Relaxed structures from a DFT study of Fe on Si's site in Si (Fd-3m)

They can include metastable forms, forms that only their symmetry keeps from distorting, and reference structures, such as a clean host or a free molecule. Many lattices were held, and may come from another functional. Learned potentials proposed many of the starting structures, and made any amorphous part.

A supercell with the defect (1 Fe and 215 Si atoms, charge -1, net moment 3 μB), relaxed in HSE06:
216
Lattice="16.3327 0 0 0 0 16.3327 0 -16.3327 0" pbc="T T T"
Si 0.674 -15.659 0.671
Si 6.121 -15.654 0.68
Si 11.577 -15.655 0.672
Si 3.393 -12.938 0.672
Si 8.849 -12.933 0.681
Si 14.291 -12.938 0.672
Si 0.678 -10.215 0.677
Si 6.123 -10.209 0.681
Si 11.569 -10.212 0.681
Si 3.399 -7.484 0.683
Si 8.846 -7.486 0.68
Si 14.291 -7.488 0.688
Si 0.678 -4.758 0.676
Si 6.121 -4.764 0.684
Si 11.575 -4.758 0.679
Si 3.397 -2.042 0.675
Si 8.847 -2.041 0.689
Si 14.293 -2.04 0.677
Si 4.757 -14.293 2.039
Si 10.216 -14.293 2.036
Si 15.651 -14.295 2.04
Si 2.039 -11.574 2.04
Si 7.486 -11.57 2.041
Si 12.932 -11.575 2.037
Si 4.762 -8.846 2.041
Si 10.208 -8.848 2.042
Si 15.653 -8.847 2.041
Si 2.039 -6.118 2.041
Si 7.485 -6.124 2.043
Si 12.934 -6.118 2.047
Si 4.757 -3.401 2.041
Si 10.216 -3.4 2.048
Si 15.653 -3.399 2.043
Si 2.037 -0.682 2.041
Si 7.484 -0.679 2.041
Si 12.934 -0.68 2.043
Si 3.395 -15.652 3.406
Si 8.851 -15.651 3.395
Si 14.293 -15.654 3.41
Si 0.679 -12.935 3.406
Si 6.121 -12.93 3.398
Si 11.573 -12.935 3.403
Si 3.401 -10.209 3.399
Si 8.846 -10.208 3.403
Si 14.29 -10.205 3.395
Si 0.68 -7.478 3.402
Si 6.124 -7.485 3.404
Si 11.568 -7.481 3.401
Si 3.396 -4.758 3.409
Si 8.85 -4.763 3.402
Si 14.293 -4.754 3.413
Si 0.676 -2.038 3.411
Si 6.125 -2.041 3.398
Si 11.578 -2.039 3.412
Si 2.032 -14.299 4.778
Si 7.488 -14.289 4.755
Si 12.931 -14.292 4.771
Si 4.761 -11.57 4.761
Si 10.21 -11.57 4.761
Si 15.65 -11.559 4.753
Si 2.041 -8.844 4.758
Si 7.486 -8.845 4.764
Si 12.929 -8.843 4.76
Si 4.762 -6.122 4.763
Si 10.211 -6.12 4.768
Si 15.656 -6.115 4.773
Si 2.037 -3.398 4.776
Si 7.487 -3.402 4.761
Si 12.945 -3.387 4.788
Si 4.768 -0.68 4.758
Si 10.208 -0.676 4.762
Si 15.652 -0.679 4.782
Si 11.569 -15.658 6.131
Si 6.13 -15.65 6.118
Si 3.402 -12.93 6.125
Si 8.844 -12.928 6.119
Si 14.298 -12.916 6.113
Si 0.682 -10.204 6.12
Si 6.122 -10.207 6.122
Si 11.568 -10.204 6.122
Si 3.401 -7.485 6.121
Si 8.848 -7.483 6.125
Si 14.291 -7.481 6.125
Si 6.126 -4.763 6.123
Si 11.574 -4.758 6.13
Si 0.673 -4.747 6.148
Si 3.408 -2.033 6.123
Si 8.851 -2.041 6.123
Si 0.672 -15.652 6.155
Si 14.3 -2.025 6.169
Si 4.774 -14.287 7.48
Si 10.204 -14.287 7.481
Si 15.626 -14.273 7.487
Si 2.042 -11.564 7.483
Si 7.486 -11.564 7.481
Si 12.929 -11.564 7.481
Si 4.763 -8.844 7.483
Si 10.209 -8.843 7.485
Si 15.653 -8.845 7.485
Si 2.043 -6.123 7.486
Si 7.487 -6.123 7.486
Si 12.936 -6.118 7.492
Si 4.767 -3.401 7.484
Si 10.213 -3.397 7.491
Si 15.678 -3.366 7.543
Si 2.052 -0.688 7.5
Si 7.488 -0.679 7.484
Si 12.94 -0.646 7.519
Si 8.849 -15.651 8.847
Si 3.419 -15.646 8.838
Si 0.679 -12.924 8.836
Si 6.13 -12.926 8.843
Si 11.537 -12.898 8.844
Si 3.404 -10.204 8.843
Si 8.838 -10.197 8.844
Si 14.291 -10.206 8.847
Si 0.681 -7.483 8.849
Si 6.132 -7.491 8.844
Si 11.569 -7.483 8.848
Si 3.432 -4.79 8.847
Si 8.849 -4.764 8.848
Si 6.128 -2.041 8.847
Si 14.274 -15.581 8.874
Si 14.29 -4.752 8.859
Si 0.756 -2.03 8.92
Si 11.579 -2.04 8.855
Si 2.075 -14.261 10.19
Si 7.485 -14.29 10.207
Si 12.889 -14.252 10.193
Si 4.777 -11.556 10.202
Si 15.652 -11.57 10.206
Si 10.189 -11.548 10.209
Si 2.042 -8.848 10.208
Si 7.483 -8.847 10.207
Si 12.93 -8.845 10.208
Si 4.781 -6.141 10.212
Si 10.19 -6.143 10.21
Si 15.651 -6.123 10.211
Si 2.084 -3.439 10.212
Si 7.488 -3.404 10.209
Si 12.9 -3.43 10.229
Si 4.767 -0.68 10.207
Si 10.208 -0.681 10.209
Fe 15.601 -0.695 10.201
Si 0.731 -15.656 11.488
Si 6.127 -15.654 11.57
Si 11.573 -15.652 11.566
Si 3.423 -12.91 11.564
Si 8.845 -12.929 11.571
Si 14.283 -12.931 11.56
Si 0.678 -10.208 11.569
Si 6.129 -10.205 11.569
Si 11.569 -10.206 11.57
Si 3.404 -7.489 11.572
Si 8.838 -7.497 11.573
Si 14.291 -7.486 11.571
Si 0.68 -4.763 11.574
Si 6.131 -4.767 11.572
Si 11.542 -4.79 11.57
Si 3.417 -2.052 11.57
Si 14.264 -2.091 11.569
Si 8.847 -2.042 11.571
Si 4.761 -14.294 12.927
Si 10.209 -14.295 12.93
Si 15.661 -14.327 12.873
Si 2.039 -11.573 12.926
Si 7.484 -11.572 12.932
Si 12.934 -11.568 12.93
Si 4.763 -8.852 12.933
Si 10.209 -8.848 12.932
Si 15.651 -8.848 12.933
Si 2.039 -6.127 12.932
Si 7.487 -6.127 12.934
Si 12.926 -6.128 12.933
Si 4.775 -3.404 12.936
Si 10.203 -3.407 12.933
Si 15.621 -3.42 12.928
Si 2.035 -0.681 12.898
Si 7.486 -0.682 12.933
Si 12.923 -0.712 12.914
Si 3.398 -15.665 14.279
Si 8.846 -15.653 14.294
Si 14.292 -15.668 14.254
Si 0.668 -12.949 14.264
Si 6.123 -12.934 14.292
Si 11.572 -12.933 14.288
Si 3.398 -10.212 14.293
Si 8.848 -10.211 14.291
Si 14.29 -10.208 14.294
Si 0.679 -7.488 14.295
Si 6.122 -7.485 14.293
Si 11.57 -7.489 14.294
Si 3.402 -4.762 14.291
Si 8.845 -4.765 14.296
Si 14.296 -4.78 14.301
Si 0.669 -2.045 14.26
Si 6.131 -2.044 14.298
Si 11.559 -2.037 14.294
Si 2.034 -14.299 15.635
Si 12.942 -14.303 15.632
Si 15.653 -11.58 15.641
Si 2.032 -3.394 15.637
Si 12.933 -3.401 15.644
Si 4.762 -0.682 15.649
Si 15.65 -0.685 15.633
Si 7.485 -14.293 15.654
Si 4.76 -11.573 15.653
Si 10.21 -11.573 15.652
Si 2.04 -8.85 15.655
Si 7.484 -8.849 15.651
Si 12.93 -8.848 15.658
Si 4.76 -6.124 15.654
Si 10.21 -6.124 15.654
Si 15.649 -6.134 15.662
Si 7.489 -3.405 15.662
Si 10.203 -0.684 15.659
